Relaxed structures: In0.125Al0.875As0.6875P0.3125/Al0.5625Ga0.4375As on GaP0.875Sb0.125(001)

Each layer is strained to the substrate's lattice, and an alloy is one quasirandom cell.

Bulk In0.125Al0.875As0.6875P0.3125, strained in its (001) plane (14 Al, 11 As, 2 In and 5 P atoms), relaxed in r2SCAN+rVV10:
32
Lattice="7.805 0 0 0 7.805 0 0 0 11.5609" pbc="T T T"
Al 3.888 0.025 0.746
Al 0.018 3.923 0.683
Al 3.893 3.877 0.737
In 0.021 7.786 0.697
As 1.935 3.887 2.187
As 5.875 3.899 2.166
As 2.035 0.015 2.279
As 5.778 0.009 2.261
Al 1.961 5.84 3.649
Al 1.912 1.965 3.679
Al 5.892 1.974 3.686
Al 5.845 5.835 3.655
P 0.017 1.947 5.08
As 3.884 1.957 5.089
As 0.007 5.862 5.097
As 3.896 5.855 5.112
Al 0.017 0.054 6.519
Al 0.06 3.854 6.482
Al 3.839 3.897 6.524
Al 3.883 0.013 6.559
As 5.854 3.807 7.836
P 5.862 0.089 7.857
P 1.947 3.904 7.93
P 1.938 7.801 7.945
Al 5.835 1.919 9.327
Al 1.967 1.958 9.295
Al 1.926 5.841 9.326
In 5.874 5.875 9.362
As 0.004 2.041 10.712
As 3.895 1.942 10.802
P 0.108 5.76 10.799
As 3.794 5.86 10.895

A superlattice of the two layers (34 Al, 42 As, 11 Ga, 3 In and 6 P atoms), relaxed in r2SCAN:
96
Lattice="7.805 0 0 0 7.805 0 0 0 34.7077" pbc="T T T"
Al 3.915 0.009 0.74
Al 3.907 3.893 0.748
Al 7.796 3.904 0.726
In 7.791 7.803 0.715
As 1.939 3.9 2.185
As 5.862 3.894 2.208
As 2.038 0.003 2.253
As 5.765 0.012 2.297
Al 1.919 1.959 3.659
Al 5.881 1.972 3.717
Al 1.959 5.846 3.651
Al 5.843 5.837 3.678
P 0.027 1.945 5.075
As 3.87 1.955 5.099
As 0.011 5.864 5.102
As 3.889 5.856 5.12
Al 0.019 0.056 6.518
Al 0.063 3.851 6.479
Al 3.834 3.898 6.528
Al 3.879 0.012 6.563
As 5.855 3.807 7.831
P 5.863 0.089 7.851
P 1.944 3.905 7.93
P 1.936 7.8 7.943
Al 5.836 1.917 9.318
Al 1.964 1.957 9.286
Al 1.923 5.843 9.319
In 5.874 5.877 9.36
As 0.005 2.036 10.702
As 3.892 1.941 10.787
P 0.112 5.766 10.794
As 3.789 5.864 10.887
Al 0.022 3.922 12.224
Al 3.878 0.029 12.298
Al 3.888 3.875 12.277
In 0.035 7.789 12.259
As 1.936 3.878 13.731
As 5.875 3.897 13.689
As 5.774 0.009 13.796
As 2.043 0.024 13.858
Al 5.892 1.979 15.207
Al 1.967 5.822 15.195
Al 5.841 5.829 15.174
Al 1.917 1.983 15.257
As 3.917 1.973 16.642
P 7.794 1.959 16.625
As 3.911 5.833 16.646
As 7.8 5.85 16.611
Al 7.803 0.039 18.021
Al 7.804 3.867 18.025
Al 3.908 0.002 18.065
Ga 3.915 3.901 18.107
As 1.942 0.013 19.486
As 5.867 0.008 19.494
As 1.932 3.891 19.499
As 5.882 3.897 19.512
Al 1.952 1.951 20.948
Ga 1.94 5.854 20.927
Ga 5.869 5.856 20.938
Ga 5.859 1.951 20.955
As 0.006 1.948 22.396
As 3.902 1.949 22.391
As 0.004 5.863 22.39
As 3.903 5.862 22.367
Al 0.001 0.002 23.838
Ga 0 3.909 23.828
Ga 3.905 3.913 23.821
Al 3.905 7.801 23.83
As 1.954 0 25.273
As 5.855 0 25.276
As 1.953 3.904 25.274
As 5.855 3.899 25.276
Al 1.948 1.95 26.718
Al 5.858 1.947 26.725
Al 1.947 5.856 26.715
Ga 5.856 5.851 26.721
As 0.002 1.948 28.177
As 3.901 1.937 28.157
As 0.004 5.857 28.174
As 3.899 5.867 28.157
Al 0.001 3.905 29.616
Ga 3.903 3.904 29.577
Al 0 7.802 29.632
Al 3.903 7.804 29.624
As 1.972 3.897 31.038
As 5.833 3.903 31.033
As 5.848 0 31.076
As 1.957 7.802 31.077
Al 1.976 1.963 32.502
Ga 5.827 1.971 32.499
Ga 1.98 5.832 32.506
Ga 5.823 5.835 32.499
As 0 2.053 33.886
As 7.798 5.754 33.884
As 3.901 1.953 33.989
As 3.907 5.851 34.004
